Relaxed point defects in SmAlO3 (Pnma)

Each is one defect in a periodic cell, named by the atoms that it adds and removes. Nearby atoms may have rearranged, and its site needn't be the most stable one. Unless it was free, the lattice is the bulk crystal's, which may come from another functional.

N in place of one O atom (Al16NO47Sm16, charge -1), loosely relaxed in r2SCAN:
80
Lattice="0 0 10.5671 -5.2917 -7.4705 5.2835 5.2917 -7.4705 5.2835" pbc="T T T"
Al 0.005 -3.724 2.635
O 0.063 -1.854 2.986
O 1.475 -3.995 3.81
O -1.159 -3.94 4.075
Al -2.638 -7.463 5.285
Al 2.637 -7.457 5.283
Sm 0.059 -5.595 5.255
Al -2.639 -3.743 5.287
Al 2.637 -3.745 5.283
Sm -0.162 -1.874 5.299
N -2.668 -5.604 5.584
O 2.557 -5.602 5.633
O -4.127 -7.77 6.463
O 1.174 -7.746 6.465
O 1.179 -3.456 6.468
O -1.451 -7.783 6.749
O 3.813 -7.731 6.749
O -1.453 -3.42 6.75
O -0.059 -5.602 7.569
Al -0.003 -11.199 7.92
Sm -2.802 -9.336 7.896
Sm 2.489 -9.348 7.903
Al -0.003 -7.473 7.928
Sm -2.496 -5.608 7.873
Sm 2.793 -5.599 7.945
Al -0.001 -3.731 7.926
Al -0.003 -0.004 7.92
O 0.054 -9.332 8.278
O 0.051 -1.872 8.277
O 1.467 -11.409 9.07
O -3.822 -7.192 9.102
O 1.47 -7.195 9.101
O 1.467 -4.009 9.106
O -1.175 -11.471 9.388
O -1.173 -7.203 9.393
O 4.116 -7.189 9.389
O -1.177 -3.998 9.386
O -2.596 -9.338 10.213
O 2.703 -9.324 10.218
Sm 0.235 -13.067 10.533
Sm 0.146 -5.602 10.53
Sm -0.166 -9.345 10.593
Al -2.645 -7.457 10.565
Al 2.643 -7.462 10.567
Al -2.645 -3.745 10.565
Al 2.643 -3.744 10.569
Sm -0.168 -1.861 10.592
O 2.576 -5.603 10.942
O -2.706 -5.601 10.955
O -4.129 -7.747 11.728
O 1.169 -7.74 11.739
O 1.172 -3.463 11.745
O 1.17 -10.904 11.756
O -1.478 -10.942 12.031
O -1.467 -7.748 12.02
O 3.819 -7.734 12.031
O -1.464 -3.457 12.017
O -0.056 -13.072 12.847
O -0.064 -5.602 12.858
Al -0.001 -14.938 13.207
Al -0.003 -11.207 13.209
Sm -2.802 -9.328 13.188
Sm 2.488 -9.329 13.177
Al 0.005 -7.48 13.199
Sm -2.482 -5.603 13.325
Sm 2.813 -5.606 13.265
O 0.064 -9.35 13.556
O 1.471 -11.481 14.384
O -3.825 -7.265 14.352
O 1.472 -7.209 14.378
O -1.152 -7.264 14.646
O -1.179 -11.488 14.672
O 4.122 -7.203 14.678
O -2.591 -9.352 15.503
O 2.694 -9.334 15.495
Sm 0.168 -13.071 15.822
Sm -0.166 -9.338 15.869
O 1.167 -10.929 17.014
O -1.474 -10.942 17.316
O -0.045 -13.072 18.145

N in place of one O atom (Al16NO47Sm16, charge +1, atomic moments summing to 1.5 μB), relaxed in r2SCAN:
80
Lattice="0 0 10.5671 -5.2917 -7.4705 5.2835 5.2917 -7.4705 5.2835" pbc="T T T"
O 0.053 -1.871 2.991
O 1.461 -4.005 3.828
O -1.193 -4.006 4.111
Sm 0.205 -5.602 5.237
Sm -0.138 -1.857 5.315
N -2.658 -5.601 5.539
O 2.631 -5.602 5.626
O -4.099 -7.731 6.472
O 1.184 -7.727 6.461
O 1.184 -3.478 6.464
O -1.472 -7.745 6.744
O 3.84 -7.733 6.726
O -1.473 -3.465 6.741
O -0.076 -5.603 7.559
Sm -2.792 -9.352 7.902
Sm 2.5 -9.323 7.876
Al -5.288 -7.467 7.924
Al 0 -7.466 7.919
Al 0 -3.741 7.92
Sm 2.801 -5.602 7.969
Sm -2.487 -5.603 8.055
O 0.058 -9.337 8.277
O 0.056 -1.866 8.277
O 1.454 -11.482 9.131
O -3.835 -7.209 9.121
O 1.459 -7.195 9.104
O 1.457 -4.01 9.106
O -1.201 -11.458 9.363
O -1.185 -7.198 9.385
O 4.11 -7.197 9.371
O -1.186 -4.007 9.382
O -2.597 -9.334 10.222
O 2.7 -9.314 10.199
Sm 0.029 -13.069 10.526
Sm 0.166 -5.602 10.539
Al -2.647 -11.195 10.563
Al 2.633 -11.121 10.559
Sm -0.151 -9.326 10.599
Al -2.65 -7.476 10.575
Al 2.646 -7.464 10.559
Al 2.646 -3.74 10.559
Sm -0.148 -1.876 10.6
O -2.704 -5.602 10.889
O 2.598 -5.602 10.908
O 1.189 -10.939 11.753
O -4.103 -7.73 11.766
O 1.182 -7.728 11.751
O 1.185 -3.476 11.753
O -1.452 -10.942 12.008
O -1.467 -7.728 12.028
O 3.832 -7.735 12.014
O -1.465 -3.475 12.026
O -0.043 -13.072 12.846
O -0.061 -5.602 12.864
Al 0.004 -11.206 13.206
Sm -2.792 -9.353 13.16
Sm 2.498 -9.327 13.184
Al -0.001 -7.467 13.206
Al 5.286 -7.47 13.204
Sm -2.506 -5.601 13.211
Sm 2.784 -5.601 13.214
Al -0.001 -3.737 13.205
O 0.053 -9.333 13.559
O 1.457 -11.465 14.404
O -3.835 -7.188 14.419
O 1.464 -7.2 14.392
O 4.094 -7.214 14.649
O -1.184 -11.476 14.652
O -1.189 -7.199 14.68
O -2.594 -9.359 15.482
O 2.699 -9.34 15.503
Sm 0.127 -13.071 15.824
Al -2.652 -7.552 15.847
Al 2.646 -7.479 15.846
Al 2.643 -11.198 15.857
Sm -0.138 -9.347 15.881
O 1.19 -10.944 17.048
O -1.457 -10.94 17.294
O -0.058 -13.072 18.149
Al -0.004 -11.203 18.487

N in place of one O atom (Al16NO47Sm16, charge +3), loosely relaxed in r2SCAN:
80
Lattice="0 0 10.5671 -5.2917 -7.4705 5.2835 5.2917 -7.4705 5.2835" pbc="T T T"
Al -0.013 -3.718 2.642
O 0.054 -1.867 3.013
O 1.445 -3.994 3.825
O -1.253 -4.071 4.155
Sm 0.241 -5.581 5.246
Al 2.646 -3.754 5.258
Sm -0.127 -1.819 5.33
O 2.662 -5.607 5.601
O 1.178 -3.534 6.437
O 1.132 -7.695 6.456
N -2.791 -6.939 6.459
O -3.96 -7.809 6.592
O 3.921 -7.712 6.695
O -1.495 -3.482 6.712
O -1.596 -7.804 6.763
O -0.183 -5.606 7.557
Al -0.004 -11.183 7.916
Sm 2.511 -9.241 7.851
Al -0.012 -3.743 7.898
Sm -2.759 -9.484 8.001
Al -5.276 -7.458 7.998
Al 0 -7.421 7.971
Sm 2.825 -5.597 7.965
O 0.082 -1.856 8.215
O 0.032 -9.305 8.272
Sm -2.537 -5.456 8.256
O 1.465 -7.161 9.089
O 1.444 -4.034 9.072
O 1.437 -11.54 9.224
O -3.842 -7.221 9.164
O -1.253 -11.407 9.294
O -1.181 -7.21 9.413
O 4.096 -7.182 9.363
O -1.169 -3.881 9.417
O 2.682 -9.263 10.175
O -2.607 -9.345 10.313
Sm -0.036 -13.012 10.513
Al 2.632 -11.001 10.535
Al 2.644 -7.431 10.547
Sm 0.183 -5.575 10.528
Sm -0.162 -1.912 10.539
Sm -0.133 -9.291 10.612
Al -2.651 -7.454 10.581
O -2.7 -5.546 10.823
O 2.62 -5.578 10.887
O 1.191 -7.683 11.733
O 1.208 -3.436 11.733
O 1.258 -11.006 11.769
O -4.097 -7.683 11.773
O -1.397 -11.018 11.94
O -1.484 -7.685 12.033
O 3.837 -7.711 11.989
O -1.458 -3.439 12.051
O -0.046 -5.559 12.839
O 0.049 -13.084 12.858
Sm -2.797 -9.449 12.972
Sm -2.524 -5.512 13.139
Al 0.02 -11.206 13.186
Sm 2.516 -9.276 13.193
Al -0.004 -7.426 13.171
Sm 2.762 -5.622 13.189
O 0.038 -9.314 13.476
O 1.454 -7.206 14.38
O -3.882 -7.091 14.408
O 1.395 -11.322 14.495
O -1.196 -11.499 14.589
O 4.088 -7.233 14.625
O -1.153 -7.1 14.64
O -2.57 -9.394 15.304
Al -2.592 -7.684 15.387
O 2.664 -9.297 15.55
Sm 0.079 -13.061 15.846
Al -2.635 -11.199 15.794
Sm -0.037 -9.424 15.806
Al 2.653 -7.456 15.829
Al 2.649 -11.133 15.909
O 1.245 -10.932 17.13
O -1.413 -10.9 17.213
O -0.084 -13.042 18.14
Al -0.008 -14.916 18.475

N in place of one O atom (Al16NO47Sm16, atomic moments summing to 0.7 μB), relaxed in r2SCAN:
80
Lattice="0 0 10.5671 -5.2917 -7.4705 5.2835 5.2917 -7.4705 5.2835" pbc="T T T"
O 0.045 -1.873 2.989
O 1.457 -4.005 3.823
O -1.194 -4.009 4.098
Sm 0.144 -5.605 5.258
Al 2.643 -3.74 5.28
Sm -0.15 -1.866 5.312
N -2.661 -5.606 5.598
O 2.587 -5.605 5.628
O -4.114 -7.75 6.46
O 1.179 -7.74 6.461
O 1.182 -3.471 6.465
O 3.824 -7.741 6.735
O -1.457 -3.419 6.747
O -1.46 -7.79 6.751
O -0.061 -5.605 7.57
Sm -2.802 -9.354 7.894
Sm 2.489 -9.341 7.884
Al -5.29 -7.468 7.916
Al 0.001 -7.483 7.921
Sm 2.803 -5.604 7.947
Al 0.001 -3.728 7.922
Al -0.003 -0.01 7.916
Sm -2.46 -5.604 7.973
O 0.059 -9.339 8.283
O 0.057 -1.871 8.282
O 1.46 -11.443 9.085
O -3.821 -7.204 9.094
O 1.467 -7.198 9.101
O 1.466 -4.012 9.103
O -1.189 -11.474 9.372
O -1.177 -7.199 9.384
O 4.116 -7.197 9.376
O -1.18 -4.011 9.382
O -2.593 -9.34 10.21
O 2.703 -9.325 10.203
Sm 0.16 -13.074 10.5
Sm 0.162 -5.604 10.532
Al 2.638 -11.167 10.569
Sm -0.16 -9.339 10.597
Al -2.65 -7.473 10.56
Al 2.646 -7.468 10.56
Al 2.646 -3.744 10.56
Sm -0.16 -1.871 10.597
O -2.708 -5.605 10.91
O 2.59 -5.606 10.92
O 1.179 -10.93 11.746
O -4.12 -7.74 11.734
O 1.174 -7.737 11.744
O 1.176 -3.474 11.746
O -1.466 -10.939 12.017
O -1.474 -7.737 12.022
O 3.823 -7.735 12.021
O -1.471 -3.473 12.02
O -0.053 -13.076 12.831
O -0.066 -5.605 12.851
Al 0.001 -11.213 13.2
Sm -2.803 -9.341 13.167
Sm 2.49 -9.331 13.177
Al -0.006 -7.469 13.203
Sm -2.514 -5.605 13.233
Sm 2.794 -5.605 13.239
Al -0.005 -3.742 13.202
O 0.047 -9.338 13.557
O 1.469 -11.477 14.381
O -3.83 -7.238 14.366
O 1.459 -7.206 14.387
O -1.179 -11.484 14.658
O -1.192 -7.201 14.668
O 4.106 -7.207 14.659
O -2.589 -9.356 15.487
O 2.699 -9.34 15.493
Sm 0.15 -13.075 15.813
Al 2.642 -11.208 15.843
Al 2.643 -7.47 15.847
Sm -0.15 -9.344 15.879
Al -2.653 -7.514 15.851
O 1.174 -10.942 17.02
O -1.466 -10.946 17.302
O -0.049 -13.076 18.142
Al -0.004 -11.2 18.483

N in place of one O atom (Al16NO47Sm16, charge +2, atomic moments summing to 0.8 μB), loosely relaxed in r2SCAN:
80
Lattice="0 0 10.5671 -5.2917 -7.4705 5.2835 5.2917 -7.4705 5.2835" pbc="T T T"
O 0.675 -1.183 3.479
O 1.436 -4.005 3.835
O -1.12 -3.885 4.069
Sm 0.137 -5.63 5.254
Al 2.647 -3.746 5.281
Sm -0.186 -1.929 5.528
O -2.654 -5.582 5.561
O 2.603 -5.629 5.621
O 1.188 -7.744 6.475
O -4.127 -7.649 6.47
O 1.203 -3.523 6.519
O 3.836 -7.859 6.74
O -1.444 -7.712 6.7
O -1.489 -3.527 6.761
O -0.048 -5.607 7.59
Sm -2.547 -9.423 7.894
Sm 2.414 -9.363 7.884
Al -0.019 -7.468 7.906
Sm -2.5 -5.551 7.89
Al 0.004 -0.005 7.93
Sm 2.689 -5.541 7.95
Al -0.015 -3.757 7.96
O -0.007 -9.354 8.244
O 0.021 -1.882 8.207
O 1.475 -11.447 9.09
N -3.974 -7.439 9.135
O 1.398 -7.227 9.123
O 1.388 -3.977 9.189
O -1.211 -11.476 9.321
O -1.276 -7.21 9.317
O 4.032 -7.08 9.312
O -1.219 -4.022 9.379
O -2.525 -9.371 10.239
O 2.734 -9.321 10.211
Sm 0.164 -13.047 10.463
Al 2.652 -11.188 10.535
Al 2.63 -7.456 10.545
Sm 0.098 -5.666 10.493
Sm -0.118 -1.868 10.55
Sm -0.13 -9.358 10.609
Al -2.62 -7.53 10.612
Al 2.614 -3.73 10.582
O -2.758 -5.64 10.869
O 2.525 -5.585 10.943
O 1.198 -10.944 11.734
O -4.089 -7.753 11.764
O 1.191 -7.76 11.754
O 1.194 -3.351 11.879
O -1.46 -10.931 11.995
O -1.445 -7.737 12.011
O 3.836 -7.701 12.006
O -1.405 -3.43 12.053
O -0.11 -13.008 12.77
O -0.061 -5.657 12.828
Al -0.128 -14.747 13.076
Al -0.027 -11.203 13.18
Sm -2.751 -9.355 13.201
Sm 2.469 -9.333 13.176
Al 0 -7.493 13.199
Sm -2.541 -5.642 13.212
Al 0.03 -3.918 13.183
Sm 2.794 -5.652 13.264
O 0.038 -9.35 13.536
O 1.416 -11.497 14.383
O -3.832 -7.237 14.389
O 1.45 -7.229 14.398
O -1.25 -11.456 14.619
O -1.193 -7.223 14.637
O 4.112 -7.233 14.667
O 2.678 -9.362 15.485
O -2.605 -9.34 15.535
Al 2.633 -11.219 15.832
Sm -0.122 -9.331 15.84
Al -2.649 -7.471 15.845
Al 2.646 -7.498 15.848
Sm 0.031 -12.998 15.861
O 1.205 -10.953 17.038
O -1.396 -11.027 17.232
O -0.016 -13.09 18.173
Al 0.019 -11.235 18.476
